Relaxed crystal structures

Cs2NaSbCl6 (Fm-3m), relaxed in HSEsol:
{"group": "Fm-3m", "cell": {"a": 10.726}, "sites": [["Cs", "8c", 0.25, 0.25, 0.25], ["Na", "4a", 0, 0, 0], ["Sb", "4b", 0.5, 0.5, 0.5], ["Cl", "24e", 0.2555, 0, 0]]}

Cs2AgSbBr6 (Fm-3m), relaxed in HSEsol:
{"group": "Fm-3m", "cell": {"a": 11.097}, "sites": [["Cs", "8c", 0.25, 0.25, 0.25], ["Ag", "4a", 0, 0, 0], ["Sb", "4b", 0.5, 0.5, 0.5], ["Br", "24e", 0.2505, 0, 0]]}

Cs2KSbBr6 (Fm-3m), relaxed in HSEsol:
{"group": "Fm-3m", "cell": {"a": 11.692}, "sites": [["Cs", "8c", 0.25, 0.25, 0.25], ["K", "4a", 0, 0, 0], ["Sb", "4b", 0.5, 0.5, 0.5], ["Br", "24e", 0.2636, 0, 0]]}

NaTl2SbCl6 (Fm-3m), relaxed in HSEsol:
{"group": "Fm-3m", "cell": {"a": 10.511}, "sites": [["Tl", "8c", 0.25, 0.25, 0.25], ["Na", "4a", 0, 0, 0], ["Sb", "4b", 0.5, 0.5, 0.5], ["Cl", "24e", 0.2523, 0, 0]]}

Fr2NaSbCl6 (Fm-3m), relaxed in HSEsol:
{"group": "Fm-3m", "cell": {"a": 10.766}, "sites": [["Fr", "8c", 0.25, 0.25, 0.25], ["Na", "4a", 0, 0, 0], ["Sb", "4b", 0.5, 0.5, 0.5], ["Cl", "24e", 0.2559, 0, 0]]}

Fr2KSbCl6 (Fm-3m), relaxed in HSEsol:
{"group": "Fm-3m", "cell": {"a": 11.161}, "sites": [["Fr", "8c", 0.25, 0.25, 0.25], ["K", "4a", 0, 0, 0], ["Sb", "4b", 0.5, 0.5, 0.5], ["Cl", "24e", 0.265, 0, 0]]}

Cs2RbSbBr6 (Fm-3m), relaxed in HSEsol:
{"group": "Fm-3m", "cell": {"a": 11.91}, "sites": [["Cs", "8c", 0.25, 0.25, 0.25], ["Rb", "4a", 0, 0, 0], ["Sb", "4b", 0.5, 0.5, 0.5], ["Br", "24e", 0.2679, 0, 0]]}

Fr2NaSbCl6 (R-3m), relaxed in HSEsol:
{"group": "R-3m", "cell": {"a": 7.601, "c": 38.244}, "sites": [["Fr", "6c", 0, 0, 0.1264], ["Fr", "6c", 0, 0, 0.2895], ["Na", "6c", 0, 0, 0.4116], ["Sb", "3a", 0, 0, 0], ["Sb", "3b", 0, 0, 0.5], ["Cl", "18h", 0.1617, -0.1617, 0.4592], ["Cl", "18h", 0.1716, -0.1716, 0.6268]]}

Fr2NaSbCl6 (P63mc), relaxed in HSEsol:
{"group": "P6_3mc", "cell": {"a": 7.593, "c": 12.797}, "sites": [["Fr", "2a", 0, 0, 0], ["Fr", "2b", "1/3", "2/3", 0.2452], ["Sb", "2b", "1/3", "2/3", 0.6156], ["Na", "2b", "1/3", "2/3", 0.8811], ["Cl", "6c", 0.173, -0.173, 0.7375], ["Cl", "6c", 0.497, -0.497, 0.4968]]}
